Relaxed structures: P4/mmm TaRu(110) on P63mc InN(10-10)

4 cells of TaRu(110) on 3 of InN(10-10), with [001] along [1-210]; the film is strained by +4.8% and −0.2% in the plane and −3.4% along its normal. The learned potential PET-MAD placed the film on the substrate, for up to three pairs of terminations. DFT then relaxed up to 6 Å on each side of the interface, with the rest of the substrate held and the rest of the film rigid, and the same atoms of each slab alone.

The interface (48 In, 48 N, 24 Ru and 24 Ta atoms), relaxed in r2SCAN+rVV10:
144
Lattice="3.5404 0 0 0 17.1691 0 0 0 50.4" pbc="T T F"
N 1.769 3.538 7.568
N 1.769 9.261 7.568
N 1.769 14.984 7.568
In 1.768 5.551 7.856
In 1.768 11.274 7.856
In 1.768 16.997 7.856
In 0 2.881 8.499
In 0 8.604 8.499
In 0 14.327 8.499
N 3.539 0.724 8.582
N 3.539 6.447 8.582
N 3.539 12.17 8.582
N 3.54 3.559 10.616
N 3.54 9.282 10.616
N 3.54 15.005 10.616
In 3.539 5.714 10.684
In 3.539 11.437 10.684
In 3.539 17.16 10.684
N 1.769 0.715 11.644
In 1.77 2.888 11.633
N 1.769 6.438 11.644
In 1.77 8.611 11.633
N 1.769 12.161 11.644
In 1.77 14.334 11.633
In 1.77 0.011 13.689
N 1.77 3.566 13.689
In 1.77 5.734 13.689
N 1.77 9.289 13.689
In 1.77 11.457 13.689
N 1.77 15.012 13.689
N 0 0.705 14.711
In 0 2.872 14.711
N 0 6.428 14.711
In 0 8.595 14.711
N 0 12.151 14.711
In 0 14.318 14.711
In 0 0.011 16.755
N 0 3.566 16.755
In 0 5.734 16.755
N 0 9.289 16.755
In 0 11.457 16.755
N 0 15.012 16.755
N 1.77 0.705 17.777
In 1.77 2.872 17.777
N 1.77 6.428 17.777
In 1.77 8.595 17.777
N 1.77 12.151 17.777
In 1.77 14.318 17.777
In 1.77 0.011 19.821
N 1.77 3.566 19.821
In 1.77 5.734 19.821
N 1.77 9.289 19.821
In 1.77 11.457 19.821
N 1.77 15.012 19.821
N 0 0.705 20.843
In 0 2.872 20.843
N 0 6.428 20.843
In 0 8.595 20.843
N 0 12.151 20.843
In 0 14.318 20.843
In 0 0.011 22.887
N 0 3.566 22.887
In 0 5.734 22.887
N 0 9.289 22.887
In 0 11.457 22.887
N 0 15.012 22.887
N 1.77 0.705 23.909
In 1.77 2.872 23.909
N 1.77 6.428 23.909
In 1.77 8.595 23.909
N 1.77 12.151 23.909
In 1.77 14.318 23.909
N 1.891 3.562 25.935
In 1.792 5.734 25.93
N 1.776 9.324 25.893
In 1.78 11.469 25.94
N 1.624 15.054 25.968
In 1.745 0.043 26.053
N 0.008 6.482 26.912
In 0.005 8.652 26.854
N 0.016 12.136 26.948
In 0.125 2.92 26.954
In 3.391 14.301 27.006
N 3.514 0.74 27.234
N 3.511 9.4 28.841
N 0.479 3.867 28.857
In 0.381 6.055 28.979
In 0.09 11.574 29.06
In 0.049 0.377 29.403
In 2.29 14.2 29.724
In 1.748 8.635 29.82
In 2.273 3.428 29.981
N 0.532 15.607 30.147
N 1.734 1.218 30.613
N 2.791 5.866 31.141
N 2.211 10.489 31.269
Ta 1.048 6.528 31.945
Ta 0.596 15.238 32.042
Ta 0.452 11.02 32.058
Ta 0.976 2.271 32.253
Ru 2.362 13.263 32.425
Ru 2.35 0.064 32.487
Ru 2.57 4.327 32.492
Ru 2.234 8.851 32.511
Ta 0.559 8.777 34.303
Ta 0.664 0.134 34.389
Ta 0.745 4.518 34.405
Ru 2.435 6.606 34.409
Ta 0.63 13.08 34.353
Ru 2.513 2.274 34.45
Ru 2.383 10.962 34.458
Ru 2.435 15.203 34.484
Ta 0.732 2.321 36.518
Ru 2.485 4.468 36.525
Ta 0.695 6.654 36.513
Ru 2.406 8.771 36.511
Ta 0.622 10.915 36.502
Ru 2.397 13.056 36.536
Ta 0.656 15.195 36.521
Ru 2.45 0.177 36.551
Ta 0.672 0.182 38.634
Ru 2.441 2.328 38.611
Ta 0.672 4.475 38.634
Ru 2.441 6.62 38.611
Ta 0.672 8.767 38.634
Ru 2.441 10.913 38.611
Ta 0.672 13.059 38.634
Ru 2.441 15.205 38.611
Ru 2.437 0.182 40.675
Ru 2.437 4.474 40.675
Ru 2.437 8.766 40.675
Ru 2.437 13.059 40.675
Ta 0.673 2.329 40.756
Ta 0.673 6.621 40.756
Ta 0.673 10.913 40.756
Ta 0.673 15.206 40.756
Ru 2.454 2.328 42.702
Ru 2.454 6.62 42.702
Ru 2.454 10.912 42.702
Ru 2.454 15.205 42.702
Ta 0.677 0.188 42.805
Ta 0.677 4.481 42.805
Ta 0.677 8.773 42.805
Ta 0.677 13.065 42.805

The strained slab of P4/mmm TaRu(110) alone (24 Ru and 24 Ta atoms), relaxed in r2SCAN+rVV10:
48
Lattice="3.5404 0 0 0 17.1691 0 0 0 24" pbc="T T F"
Ta 0.274 1.844 6.794
Ta 0.262 6.131 6.797
Ta 0.283 10.416 6.792
Ta 0.295 14.718 6.789
Ru 2.284 3.98 6.866
Ru 2.288 8.283 6.866
Ru 2.319 12.572 6.868
Ru 2.309 16.854 6.868
Ta 0.469 3.984 8.837
Ta 0.47 8.276 8.838
Ta 0.479 12.568 8.835
Ta 0.476 16.861 8.836
Ru 2.192 1.837 8.873
Ru 2.189 6.13 8.873
Ru 2.193 10.423 8.873
Ru 2.196 14.714 8.873
Ta 0.381 1.838 10.95
Ta 0.379 6.13 10.95
Ru 2.194 3.984 10.958
Ru 2.195 8.277 10.958
Ta 0.382 10.422 10.95
Ru 2.199 12.569 10.957
Ta 0.384 14.715 10.95
Ru 2.198 16.86 10.958
Ru 2.184 1.838 13.04
Ru 2.184 6.13 13.04
Ru 2.184 10.422 13.04
Ru 2.184 14.715 13.04
Ta 0.415 3.984 13.064
Ta 0.415 8.277 13.064
Ta 0.415 12.569 13.064
Ta 0.415 16.861 13.064
Ru 2.179 3.983 15.104
Ru 2.179 8.276 15.104
Ru 2.179 12.568 15.104
Ru 2.179 16.86 15.104
Ta 0.416 1.838 15.186
Ta 0.416 6.131 15.186
Ta 0.416 10.423 15.186
Ta 0.416 14.715 15.186
Ru 2.197 1.837 17.132
Ru 2.197 6.13 17.132
Ru 2.197 10.422 17.132
Ru 2.197 14.714 17.132
Ta 0.42 3.99 17.234
Ta 0.42 8.283 17.234
Ta 0.42 12.575 17.234
Ta 0.42 16.867 17.234
